Relaxed surfaces of PbSrIn2Ge8N14 (P3)

Miller indices refer to the conventional cell with roughly a = 6.2 Å, c = 10.1 Å. A slab's termination, or an adsorbate's site, needn't be the most stable one. Unless it was free, the lattice is the bulk crystal's, which may come from another functional.

A (0001) slab (16 Ge, 4 In, 28 N, 2 Pb and 2 Sr atoms), relaxed in r2SCAN with the first 28 atoms held:
52
Lattice="6.1637 0 0 -3.0818 5.3379 0 0 0 34.7911" pbc="T T F"
In 3.082 1.779 12.069
Ge 0 0 12.727
N 4.534 0.57 13.305
N 1.309 1.127 13.305
N 3.403 3.641 13.305
Sr 0 3.559 13.386
Ge 4.511 0.839 15.129
Ge 1.553 1.011 15.129
Ge 3.181 3.488 15.129
N 2.974 0.002 15.673
N 4.675 2.575 15.673
N 1.596 2.761 15.673
N 0 0 15.818
In 0 3.559 17.051
Ge 0 0 17.74
N 0.305 1.701 18.328
N -1.761 4.223 18.328
N 1.456 4.751 18.328
Pb 3.082 1.779 18.5
Ge 0.092 1.845 20.144
Ge -1.53 4.336 20.144
Ge 1.439 4.495 20.144
N -1.471 2.596 20.734
N 1.57 2.766 20.734
N -0.098 5.314 20.734
N 0 0 20.835
In 3.082 1.779 22.109
Ge 0 0 22.767
Ge 0 0 7.934
N 0.566 1.647 8.31
N -1.938 4.025 8.31
N 1.373 5.004 8.31
Pb 3.082 1.779 8.475
Ge 0.137 1.848 10.092
Ge -1.55 4.296 10.092
Ge 1.413 4.533 10.092
N -1.444 2.559 10.691
N 1.588 2.808 10.691
N -0.144 5.309 10.691
N 0 0 10.827
N 4.542 0.617 23.341
N 1.345 1.096 23.341
Sr 0 3.559 23.265
N 3.359 3.625 23.341
Ge 4.587 0.83 25.186
Ge 1.507 0.95 25.186
Ge 3.151 3.558 25.186
N 3.012 0.027 25.689
N 4.635 2.595 25.689
N 1.599 2.716 25.689
N 0 0 25.813
In 0 3.559 26.744

A (0001) slab (16 Ge, 4 In, 28 N, 2 Pb and 2 Sr atoms), relaxed in r2SCAN with the first 28 atoms held:
52
Lattice="6.1637 0 0 -3.0818 5.3379 0 0 0 34.8224" pbc="T T F"
In 0 3.559 12.024
Ge 0 0 12.713
N 0.305 1.701 13.301
N -1.761 4.223 13.301
N 1.456 4.751 13.301
Pb 3.082 1.779 13.473
Ge 0.092 1.845 15.117
Ge -1.53 4.336 15.117
Ge 1.439 4.495 15.117
N -1.471 2.596 15.707
N 1.57 2.766 15.707
N -0.098 5.314 15.707
N 0 0 15.808
In 3.082 1.779 17.082
Ge 0 0 17.74
N 4.534 0.57 18.318
N 1.309 1.127 18.318
N 3.403 3.641 18.318
Sr 0 3.559 18.399
Ge 4.511 0.839 20.142
Ge 1.553 1.011 20.142
Ge 3.181 3.488 20.142
N 2.974 0.002 20.686
N 4.675 2.575 20.686
N 1.596 2.761 20.686
N 0 0 20.831
In 0 3.559 22.064
Ge 0 0 22.753
Ge 0 0 7.948
N 4.462 0.377 8.293
N 1.177 1.285 8.293
N 3.606 3.676 8.293
Sr 0 3.559 8.469
Ge 4.492 0.816 10.082
Ge 1.542 1.04 10.082
Ge 3.211 3.482 10.082
N 2.944 0.016 10.667
N 4.677 2.542 10.667
N 1.624 2.78 10.667
N 0 0 10.825
Pb 3.082 1.779 23.203
N 0.283 1.717 23.328
N -1.737 4.234 23.328
N 1.454 4.725 23.328
Ge 0.071 1.78 25.174
Ge -1.576 4.386 25.174
Ge 1.504 4.509 25.174
N -1.459 2.635 25.713
N 1.529 2.757 25.713
N -0.071 5.284 25.713
N 0 0 25.798
In 3.082 1.779 26.68

A (11-20) slab (32 Ge, 8 In, 56 N, 4 Pb and 4 Sr atoms), relaxed in r2SCAN with the first 40 atoms held:
104
Lattice="10.0401 0 0 0 10.6758 0 0 0 28.0118" pbc="T T F"
N 2.366 5.336 12.448
N 7.427 5.361 12.457
N 2.511 0 12.555
Ge 4.433 0 12.555
N 7.528 0 12.555
Ge 9.46 0 12.555
Pb 5.193 3.559 12.555
In 8.802 3.559 12.555
Sr 0.079 7.117 12.555
In 3.744 7.117 12.555
Ge 6.837 8.831 12.647
Ge 1.822 1.85 12.655
N 10.038 1.697 12.877
N 5.021 8.974 12.86
N 5.021 1.115 13.876
N 10.038 9.549 13.864
Ge 1.822 4.499 13.985
N 10.038 4.768 14.007
N 5.021 5.925 14.011
Ge 6.837 6.181 13.994
Ge 6.837 1.002 14.107
N 2.366 2.763 14.148
N 7.427 7.91 14.125
Ge 1.822 9.664 14.108
N 7.427 2.742 14.166
N 2.366 7.915 14.151
N 7.427 0.024 15.539
N 2.366 10.674 15.529
Sr 0.079 1.779 15.637
In 3.744 1.779 15.637
N 2.511 5.338 15.637
Ge 4.433 5.338 15.637
N 7.528 5.338 15.637
Ge 9.46 5.338 15.637
Pb 5.193 8.896 15.637
In 8.802 8.896 15.637
Ge 6.837 3.493 15.729
Ge 1.822 7.188 15.736
N 5.021 3.636 15.942
N 10.038 7.035 15.958
N 4.984 0.732 7.892
N 9.941 10.075 7.912
N 2.502 8.032 8.038
Ge 6.683 1.137 8.117
N 7.642 2.655 8.11
Ge 1.54 9.545 8.068
Pb 4.681 9.341 8.983
Sr 9.812 1.584 9.279
N 7.544 0.093 9.415
N 5.006 3.664 9.412
N 2.562 10.582 9.352
In 3.841 1.743 9.532
Ge 6.876 3.56 9.477
N 7.514 5.333 9.538
N 2.515 5.37 9.543
Ge 1.878 7.15 9.5
In 8.849 9.014 9.518
N 10.035 7.039 9.559
Ge 4.304 5.239 9.744
Ge 9.305 5.455 9.699
N 0.014 4.163 10.663
N 5.05 6.429 10.803
N 5.027 0.562 10.944
Ge 6.841 0.855 10.931
Ge 1.856 9.818 10.916
N 2.399 2.591 11.034
Ge 1.839 4.346 10.976
Ge 6.873 6.355 10.989
N 0.049 10.138 10.951
N 7.249 2.646 11.104
N 2.25 8.048 11.105
N 7.602 8.036 11.144
N 0.051 4.276 16.947
N 5.045 6.508 16.876
Ge 6.902 0.893 17.121
N 7.662 2.557 17.104
Ge 1.876 9.82 17.129
N 5.072 0.842 17.228
N 2.298 2.557 17.161
Ge 1.869 4.321 17.163
Ge 6.854 6.345 17.15
N 7.36 8.109 17.164
N 2.415 8.068 17.263
N 0.035 9.844 17.301
Ge 9.328 0.214 18.527
Ge 4.332 10.517 18.478
N 2.54 0.041 18.649
In 8.855 3.653 18.644
N 2.599 5.215 18.649
N 7.513 5.418 18.602
In 3.875 7.091 18.629
Sr 9.786 7.025 18.716
N 7.538 10.672 18.65
Ge 1.898 1.803 18.809
Ge 6.905 8.91 18.805
N 0.032 1.721 18.986
N 5.045 9.001 18.974
Pb 4.637 3.831 19.164
Ge 1.584 4.319 20.017
Ge 6.699 6.391 19.977
N 9.985 4.866 20.086
N 7.665 7.901 20.105
N 2.577 2.815 20.185
N 4.993 5.952 20.159

A (01-13) slab (32 Ge, 8 In, 56 N, 4 Pb and 4 Sr atoms), relaxed in r2SCAN with the first 41 atoms held:
104
Lattice="6.1637 0 0 -3.0818 18.9008 0 0 0 26.67" pbc="T T F"
In 0 2.358 11.274
Pb 0 14.819 11.497
Ge 1.439 17.914 11.497
Ge -1.53 18.048 11.581
Ge 3.082 4.214 11.662
N 3.387 14.793 11.684
In 3.082 12.541 11.779
N 4.652 0.791 11.915
Ge 1.553 9.156 11.926
N 0 10.379 11.879
N 1.611 0.936 12.006
Sr 0 6.072 12.049
Ge 4.511 9.302 12.017
N 2.974 10.3 12.001
N 3.403 5.959 12.074
Ge 3.173 1.258 12.905
N 1.456 16.732 12.899
Ge 3.082 15.922 13.086
N -1.761 17.179 13.18
N 3.082 3.188 13.299
N -0.098 3.155 13.397
N 1.309 8.089 13.409
Ge 0.1 11.581 13.446
N -1.486 12.485 13.371
N 1.593 12.643 13.47
N 4.534 8.561 13.705
In 3.082 6.88 14.11
Pb 0 0.44 14.332
Ge 1.439 3.535 14.332
Ge 4.633 3.67 14.417
N 3.387 0.415 14.52
Ge 0 8.737 14.498
In 0 17.064 14.615
N 3.082 14.902 14.714
N 1.57 5.314 14.751
N 4.692 5.458 14.841
Ge -1.529 13.678 14.761
N -0.107 14.823 14.837
N 0.322 10.482 14.909
Sr 3.082 10.595 14.885
Ge 1.43 13.825 14.853
N 2.996 12.873 7.732
N 4.673 3.452 7.758
N -1.502 18.239 7.861
Ge 0.101 2.741 8.01
N 1.674 3.524 7.966
N 1.438 18.294 7.962
In -0.018 16.855 8.533
Ge 3.072 18.496 8.629
Sr 3.168 1.553 8.706
N 0.412 10.066 8.746
Pb 2.74 10.526 8.686
Ge -1.686 13.421 8.654
Ge 1.633 13.532 8.734
Ge 4.599 4.771 9.048
N -0.062 5.886 9.119
N 3.096 5.893 9.081
N -1.472 15.174 9.121
N 0.133 1.358 9.177
Ge 1.511 4.884 9.176
In 0.026 8.029 9.167
N 1.531 15.25 9.311
Ge 0.006 11.227 10.075
N -1.502 12.254 10.054
N 1.515 12.315 10.112
Ge 3.174 15.673 10.069
N 3.081 17.558 10.493
N 4.459 3.661 10.587
Ge 3.184 7.006 10.57
N 1.61 7.915 10.616
N 4.645 8.113 10.66
N -0.102 17.381 10.677
N 1.422 4.082 10.898
N 1.505 2.326 15.718
Ge 0.083 5.751 15.727
Ge 3.134 1.521 15.946
N 4.456 2.729 15.972
N 0.044 7.703 16.155
N 3.08 7.621 16.314
N -1.716 12.673 16.292
N -1.566 17.156 16.346
Ge 3.095 16.056 16.402
N 1.527 17.028 16.391
N 1.462 13.086 16.568
In 0.024 11.364 16.861
In -0.009 2.637 17.195
Ge 4.599 8.126 17.249
Ge 1.615 8.188 17.287
Ge -1.662 18.615 17.332
N 0.188 4.761 17.426
N 3.032 0.535 17.528
Pb 3.099 5.37 17.478
Ge 3.105 13.266 17.495
Sr -0.115 15.027 17.536
N -1.514 9.899 17.593
N 1.632 9.973 17.603
N 6.067 0.536 17.821
N 3.448 15.019 17.808
Ge 1.45 18.255 17.823
Ge 3.159 10.654 18.288
Ge 0.058 6.15 18.591
N 4.623 6.882 18.599
N 1.614 6.967 18.657
N 3.197 12.244 18.986

A (01-13) slab (32 Ge, 8 In, 56 N, 4 Pb and 4 Sr atoms), relaxed in r2SCAN with the first 41 atoms held:
104
Lattice="6.1637 0 0 -3.0818 18.9008 0 0 0 26.67" pbc="T T F"
In 0 2.358 11.274
Pb 0 14.819 11.497
Ge 1.439 17.914 11.497
Ge -1.53 18.048 11.581
Ge 3.082 4.214 11.662
N 3.387 14.793 11.684
In 3.082 12.541 11.779
N 4.652 0.791 11.915
Ge 1.553 9.156 11.926
N 0 10.379 11.879
N 1.611 0.936 12.006
Sr 0 6.072 12.049
Ge 4.511 9.302 12.017
N 2.974 10.3 12.001
N 3.403 5.959 12.074
Ge 3.173 1.258 12.905
N 1.456 16.732 12.899
Ge 3.082 15.922 13.086
N -1.761 17.179 13.18
N 3.082 3.188 13.299
N -0.098 3.155 13.397
N 1.309 8.089 13.409
Ge 0.1 11.581 13.446
N -1.486 12.485 13.371
N 1.593 12.643 13.47
N 4.534 8.561 13.705
In 3.082 6.88 14.11
Pb 0 0.44 14.332
Ge 1.439 3.535 14.332
Ge 4.633 3.67 14.417
N 3.387 0.415 14.52
Ge 0 8.737 14.498
In 0 17.064 14.615
N 3.082 14.902 14.714
N 1.57 5.314 14.751
N 4.692 5.458 14.841
Ge -1.529 13.678 14.761
N -0.107 14.823 14.837
N 0.322 10.482 14.909
Sr 3.082 10.595 14.885
Ge 1.43 13.825 14.853
N 3.001 12.883 7.726
N 4.646 3.464 7.764
N 1.648 3.522 7.949
N -1.486 18.24 7.881
N 1.452 18.261 7.947
Ge 0.072 2.743 8.023
In -0.013 16.83 8.539
Sr 3.142 1.511 8.591
Ge -1.658 13.42 8.634
Ge 3.078 18.488 8.638
Pb 2.767 10.569 8.679
Ge 1.603 13.529 8.707
N 0.422 10.067 8.755
Ge 4.6 4.786 9.043
N -0.057 5.893 9.103
N 3.094 5.898 9.076
N -1.471 15.175 9.127
N 0.095 1.356 9.178
Ge 1.513 4.883 9.161
In 0.029 8.034 9.165
N 1.529 15.245 9.318
N -1.512 12.245 10.048
Ge 0.012 11.237 10.08
N 1.522 12.32 10.112
Ge 3.172 15.666 10.067
N 3.081 17.557 10.492
N 4.503 3.718 10.616
Ge 3.182 7.008 10.567
N 1.603 7.905 10.624
N 4.646 8.109 10.66
N -0.101 17.381 10.678
N 1.434 4.076 10.882
N 1.506 2.328 15.718
Ge 0.083 5.751 15.728
Ge 3.135 1.52 15.946
N 4.457 2.729 15.971
N 0.044 7.703 16.154
N 3.08 7.62 16.314
N -1.717 12.672 16.292
N -1.566 17.156 16.348
Ge 3.094 16.057 16.402
N 1.528 17.03 16.388
N 1.462 13.085 16.568
In 0.023 11.365 16.861
In -0.009 2.635 17.195
Ge 4.599 8.126 17.249
Ge 1.615 8.188 17.287
Ge -1.663 18.615 17.334
N 0.188 4.761 17.424
N 3.031 0.536 17.527
Pb 3.099 5.369 17.48
Ge 3.105 13.266 17.495
Sr -0.114 15.032 17.537
N -1.514 9.899 17.592
N 1.631 9.972 17.604
N 6.066 0.537 17.819
N 3.448 15.019 17.808
Ge 1.447 18.252 17.828
Ge 3.159 10.654 18.288
Ge 0.058 6.149 18.591
N 4.623 6.882 18.6
N 1.614 6.966 18.658
N 3.197 12.243 18.986

A (01-12) slab (24 Ge, 6 In, 42 N, 3 Pb and 3 Sr atoms), relaxed in r2SCAN with the first 33 atoms held:
78
Lattice="6.1637 0 0 0 14.6552 0 0 0 28.26" pbc="T T F"
Ge 3.082 3.491 11.839
Ge 0 10.814 11.844
N 4.538 11.644 11.818
N 1.321 12.029 12.179
Ge 3.173 0.351 12.486
N 3.403 5.123 12.58
Sr 0 5.239 12.578
Ge 1.553 8.288 13.053
N 3.082 2.168 13.246
Ge 4.511 8.414 13.171
N 0 9.497 13.244
N 6.065 2.116 13.336
N 2.974 9.396 13.349
In 3.082 11.638 13.565
Pb 0 13.927 13.728
N 3.387 13.866 13.907
Ge 1.439 2.308 14.327
N 1.309 6.955 14.303
Ge 4.633 2.424 14.436
N 4.534 7.361 14.684
In 3.082 5.633 14.756
Ge 0.1 10.373 15.014
N 1.57 3.972 15.082
N 4.678 11.275 15.115
N 4.692 4.096 15.198
N 1.593 11.41 15.243
Ge 3.082 0.047 15.501
N 1.456 0.877 15.474
Ge 0 7.38 15.496
N 4.403 1.262 15.836
Ge 0.092 4.239 16.143
N 0.322 9.012 16.237
Sr 3.082 9.127 16.235
N 4.603 3.356 7.894
Ge 0.021 2.575 8.01
N 1.61 3.399 8.173
N 0.424 1.069 8.9
Sr 3.106 1.429 9.035
Ge 4.59 4.517 9.334
Ge 1.478 4.633 9.531
N 3.083 5.616 9.605
N 6.079 5.64 9.63
N 2.9 12.781 9.715
Pb 2.767 10.33 9.963
In 0.056 7.785 10.176
N 0.548 9.904 10.326
Ge 4.48 13.082 10.649
N 4.451 3.159 10.68
Ge 1.46 13.254 10.773
In 6.162 1.782 11.066
N 1.433 3.51 11.055
N 4.589 0.127 11.343
Ge 3.19 6.428 11.291
N 1.604 7.282 11.544
N 1.585 0.24 11.584
N 4.642 7.519 11.595
Ge 4.627 12.305 16.693
Ge 1.522 12.379 16.814
N 3.097 13.38 16.818
N 0.045 6.063 16.925
N 6.125 13.37 16.913
In 6.117 0.831 16.956
N 3.075 6 17.053
N 0.198 2.903 17.596
Pb 3.104 3.474 17.697
N 4.543 11.016 18.031
Ge 1.613 6.296 18.138
Ge 4.599 6.25 18.074
In 0.046 9.544 18.347
N 1.554 11.197 18.254
N 4.661 7.936 18.766
N 1.615 7.98 18.837
Ge 0.059 4.041 19.004
N 4.62 4.765 19.136
Ge 3.108 10.998 19.1
N 1.616 4.835 19.227
Ge 3.162 8.452 19.631
N 3.208 9.958 20.542
